Relaxed crystal structures

GaCr(BO3)2 (R-3), relaxed in HSE06:
{"group": "R-3", "cell": {"a": 4.569, "c": 14.272}, "sites": [["Ga", "3a", 0, 0, 0], ["Cr", "3b", 0, 0, 0.5], ["B", "6c", 0, 0, 0.2503], ["O", "18f", -0.0002, 0.3004, 0.7497]]}

GaAl2RhO6 (R3), relaxed in HSE06:
{"group": "R3", "cell": {"a": 4.904, "c": 13.342}, "sites": [["Ga", "3a", 0, 0, 0.144], ["Rh", "3a", 0, 0, 0.8454], ["Al", "3a", 0, 0, 0.3467], ["Al", "3a", 0, 0, 0.6453], ["O", "9b", 0.2925, 0.9839, 0.253], ["O", "9b", 0.6927, 0.0062, 0.7452]]}

GaAlCr2O6 (R3), relaxed in HSE06:
{"group": "R3", "cell": {"a": 4.93, "c": 13.353}, "sites": [["Cr", "3a", 0, 0, 0.152], ["Cr", "3a", 0, 0, 0.6492], ["Ga", "3a", 0, 0, 0.3558], ["Al", "3a", 0, 0, 0.8509], ["O", "9b", 0.3158, 0.0132, 0.2474], ["O", "9b", 0.7042, 0.0041, 0.7504]]}

GaCr2RhO6 (C2/c), relaxed in HSE06:
{"group": "C2/c", "cell": {"a": 17.339, "b": 10.005, "c": 5.384, "beta": 122.52}, "sites": [["Cr", "8f", 0.048, 0.8754, 0.0424], ["Cr", "8f", 0.0483, 0.3749, 0.0436], ["Ga", "8f", 0.3041, 0.1261, 0.0734], ["Rh", "8f", 0.2981, 0.6236, 0.0325], ["O", "4e", 0, 0.9736, 0.25], ["O", "4e", 0, 0.4727, 0.25], ["O", "8f", 0.249, 0.2233, 0.2423], ["O", "8f", 0.074, 0.2036, 0.2491], ["O", "8f", 0.0753, 0.7008, 0.2507], ["O", "8f", 0.3271, 0.4461, 0.2425], ["O", "8f", 0.3276, 0.9534, 0.2564]]}

GaCrRh2O6 (C2/c), relaxed in HSE06:
{"group": "C2/c", "cell": {"a": 17.469, "b": 10.084, "c": 5.429, "beta": 122.83}, "sites": [["Rh", "8f", 0.0493, 0.8733, 0.0447], ["Cr", "8f", 0.0485, 0.3773, 0.0441], ["Ga", "8f", 0.3036, 0.1267, 0.0731], ["Rh", "8f", 0.2964, 0.6231, 0.0333], ["O", "4e", 0, 0.9752, 0.25], ["O", "4e", 0, 0.4723, 0.25], ["O", "8f", 0.2491, 0.2241, 0.2418], ["O", "8f", 0.076, 0.2058, 0.2505], ["O", "8f", 0.0759, 0.6955, 0.2571], ["O", "8f", 0.3231, 0.4478, 0.2412], ["O", "8f", 0.3279, 0.9543, 0.2529]]}

GaCr2VO6 (C2/c), relaxed in HSE06:
{"group": "C2/c", "cell": {"a": 17.296, "b": 9.964, "c": 5.349, "beta": 122.2}, "sites": [["Cr", "8f", 0.049, 0.8754, 0.0419], ["Cr", "8f", 0.0481, 0.3753, 0.0425], ["Ga", "8f", 0.3036, 0.1239, 0.0702], ["V", "8f", 0.3003, 0.6244, 0.0498], ["O", "4e", 0, 0.9729, 0.25], ["O", "4e", 0, 0.4728, 0.25], ["O", "8f", 0.2499, 0.222, 0.2467], ["O", "8f", 0.0744, 0.2024, 0.2465], ["O", "8f", 0.0762, 0.701, 0.2512], ["O", "8f", 0.3265, 0.4502, 0.2495], ["O", "8f", 0.3277, 0.9509, 0.2537]]}

GaCr2RhO6 (Pna21), relaxed in HSE06:
{"group": "Pna2_1", "cell": {"a": 5.134, "b": 8.715, "c": 9.189}, "sites": [["Rh", "4a", 0.6735, 0.8412, 0], ["Cr", "4a", 0.1696, 0.3367, 0.7758], ["Ga", "4a", 0.8231, 0.6546, 0.6849], ["Cr", "4a", 0.663, 0.4789, 0.9944], ["O", "4a", 0.3339, 0.8411, 0.8893], ["O", "4a", 0.022, 0.4909, 0.6267], ["O", "4a", 0.4842, 0.6669, 0.6325], ["O", "4a", 0.5128, 0.6724, 0.1236], ["O", "4a", 0.8369, 0.3337, 0.8714], ["O", "4a", 0.3409, 0.4867, 0.891]]}

GaCr2RhO6 (R3), relaxed in HSE06:
{"group": "R3", "cell": {"a": 5.003, "c": 13.61}, "sites": [["Ga", "3a", 0, 0, 0.144], ["Rh", "3a", 0, 0, 0.8446], ["Cr", "3a", 0, 0, 0.3445], ["Cr", "3a", 0, 0, 0.6486], ["O", "9b", 0.2965, 0.9918, 0.249], ["O", "9b", 0.6896, 0.9963, 0.7473]]}
